Relaxed point defects in AgAuS2 (P21/c)

Each is one defect in a periodic cell, named by the atoms that it adds and removes. Nearby atoms may have rearranged, and its site needn't be the most stable one. Unless it was free, the lattice is the bulk crystal's, which may come from another functional.

One Ag vacancy (Ag15Au16S32), relaxed in r2SCAN:
63
Lattice="-4.2756 8.8181 -5.8128 -4.2756 -8.8181 -5.8128 -12.4892 0 0.3909" pbc="T T T"
S -13.502 1.566 -10.104
S -10.819 -0.59 -9.954
S -19.791 1.484 -9.974
S -17.081 -0.628 -9.749
Ag -9.442 2.247 -8.755
Ag -9.493 -2.143 -8.662
Au -6.431 0.011 -8.74
Au -12.652 -0.008 -8.532
Ag -15.79 -2.197 -8.428
Ag -15.791 2.188 -8.431
S -8.257 -3.749 -7.313
S -8.254 0.676 -7.33
S -8.226 5.069 -7.291
S -5.574 -5.985 -7.15
S -14.491 -3.765 -7.109
S -5.582 -1.552 -7.134
S -14.481 0.634 -7.105
S -5.561 2.857 -7.125
S -14.481 5.018 -7.072
S -11.822 -5.982 -6.937
S -11.804 -1.57 -6.942
S -11.791 2.839 -6.95
Ag -4.276 0 -5.813
Ag -4.31 4.462 -5.804
Au -7.397 -6.615 -5.721
Au -7.415 -2.194 -5.714
Au -7.402 2.211 -5.718
Au -7.371 6.642 -5.714
Ag -10.537 -4.406 -5.615
Ag -10.52 0 -5.617
Ag -10.503 4.406 -5.62
Au -13.669 -6.642 -5.521
Au -13.638 -2.211 -5.516
Au -13.625 2.194 -5.521
Au -13.643 6.615 -5.513
Ag -16.73 -4.462 -5.431
S -9.25 -2.839 -4.285
S -9.236 1.57 -4.293
S -9.218 5.982 -4.298
S -6.559 -5.018 -4.162
S -15.479 -2.857 -4.109
S -6.559 -0.634 -4.129
S -15.458 1.552 -4.101
S -6.549 3.765 -4.126
S -15.466 5.985 -4.085
S -12.814 -5.069 -3.944
S -12.787 -0.676 -3.905
S -12.783 3.749 -3.922
Au -2.138 -4.409 -2.906
Au -2.138 4.409 -2.906
Ag -5.249 -2.188 -2.804
Ag -5.25 2.197 -2.807
Au -8.382 -4.409 -2.711
Au -8.389 0.008 -2.703
Au -8.382 4.409 -2.711
Ag -11.548 2.143 -2.573
Ag -11.599 -2.247 -2.48
Au -14.61 -0.011 -2.495
S -3.959 0.628 -1.486
S -1.249 -1.484 -1.261
S -10.221 0.59 -1.281
S -7.539 -1.566 -1.131
Ag -6.245 0 0.195
